Relaxed structures: PdN2

In PdN2, one Pd atom in 16 was replaced by Li or As. All runs used one cell of 48 atoms, in which the atoms and the lattice relaxed.

PdN2 (Pa-3), relaxed in r2SCAN+D3(BJ):
{"group": "Pa-3", "cell": {"a": 4.975}, "sites": [["N", "8c", 0.0712, 0.0712, 0.0712], ["Pd", "4b", 0, 0, 0.5]]}

Li substituting for Pd in PdN2 (Pa-3), 1 in 16, relaxed in r2SCAN:
{"group": "R-3", "cell": {"a": 14.251, "c": 8.727}, "sites": [["Li", "3a", 0, 0, 0], ["N", "6c", 0, 0, 0.4302], ["N", "18f", 0.0002, 0.5001, 0.4305], ["N", "18f", 0.0235, 0.2272, 0.476], ["N", "18f", 0.0236, 0.7274, 0.4767], ["N", "18f", 0.0362, 0.1451, 0.1455], ["N", "18f", 0.0614, 0.8718, 0.1897], ["Pd", "9e", 0, 0.5, 0], ["Pd", "18f", 0.0002, 0.7502, 0.9995], ["Pd", "18f", 0.083, 0.9169, 0.6664]]}

Li substituting for Pd in PdN2 (Pa-3), 1 in 16, relaxed in PBEsol:
{"group": "R-3", "cell": {"a": 13.933, "c": 8.529}, "sites": [["Li", "3a", 0, 0, 0], ["N", "6c", 0, 0, 0.4263], ["N", "18f", 0.0002, 0.5001, 0.4265], ["N", "18f", 0.0247, 0.2259, 0.4744], ["N", "18f", 0.025, 0.7264, 0.4754], ["N", "18f", 0.0336, 0.145, 0.1449], ["N", "18f", 0.0602, 0.8698, 0.1903], ["Pd", "9e", 0, 0.5, 0], ["Pd", "18f", 0.0003, 0.7501, 0.9994], ["Pd", "18f", 0.083, 0.9168, 0.6664]]}

Li substituting for Pd in PdN2 (Pa-3), 1 in 16, relaxed in r2SCAN+D3(BJ):
{"group": "R-3", "cell": {"a": 14.133, "c": 8.656}, "sites": [["Li", "3a", 0, 0, 0], ["N", "6c", 0, 0, 0.4292], ["N", "18f", 0.0003, 0.5002, 0.4295], ["N", "18f", 0.0238, 0.2269, 0.4756], ["N", "18f", 0.024, 0.7271, 0.4764], ["N", "18f", 0.0355, 0.1446, 0.1449], ["N", "18f", 0.061, 0.8713, 0.1897], ["Pd", "9e", 0, 0.5, 0], ["Pd", "18f", 0.0002, 0.7502, 0.9995], ["Pd", "18f", 0.083, 0.9169, 0.6664]]}

As substituting for Pd in PdN2 (Pa-3), 1 in 16, relaxed in r2SCAN:
{"group": "R-3", "cell": {"a": 14.14, "c": 8.595}, "sites": [["As", "3a", 0, 0, 0], ["N", "6c", 0, 0, 0.4284], ["N", "18f", 0.0002, 0.5, 0.5712], ["N", "18f", 0.0235, 0.226, 0.4767], ["N", "18f", 0.0235, 0.7262, 0.4761], ["N", "18f", 0.0357, 0.1445, 0.1432], ["N", "18f", 0.0599, 0.8676, 0.1919], ["Pd", "9e", 0, 0.5, 0], ["Pd", "18f", 0, 0.7495, 0.0006], ["Pd", "18f", 0.083, 0.1666, 0.6664]]}

As substituting for Pd in PdN2 (Pa-3), 1 in 16, relaxed in PBEsol:
{"group": "R-3", "cell": {"a": 13.766, "c": 8.399}, "sites": [["As", "3a", 0, 0, 0], ["N", "6c", 0, 0, 0.4234], ["N", "18f", 0.0001, 0.5, 0.5762], ["N", "18f", 0.0252, 0.7245, 0.4744], ["N", "18f", 0.0252, 0.2243, 0.4748], ["N", "18f", 0.032, 0.1421, 0.141], ["N", "18f", 0.0576, 0.8646, 0.1928], ["Pd", "9e", 0, 0.5, 0], ["Pd", "18f", 0.0001, 0.2506, 0.9998], ["Pd", "18f", 0.0833, 0.1667, 0.6662]]}

As substituting for Pd in PdN2 (Pa-3), 1 in 16, relaxed in r2SCAN+D3(BJ):
{"group": "R-3", "cell": {"a": 14.003, "c": 8.517}, "sites": [["As", "3a", 0, 0, 0], ["N", "6c", 0, 0, 0.4271], ["N", "18f", 0.0001, 0.5, 0.5725], ["N", "18f", 0.0239, 0.7257, 0.4755], ["N", "18f", 0.024, 0.2256, 0.4763], ["N", "18f", 0.0345, 0.1432, 0.142], ["N", "18f", 0.0591, 0.8667, 0.1919], ["Pd", "9e", 0, 0.5, 0], ["Pd", "18f", 0, 0.2505, 0.9996], ["Pd", "18f", 0.0832, 0.1666, 0.6665]]}
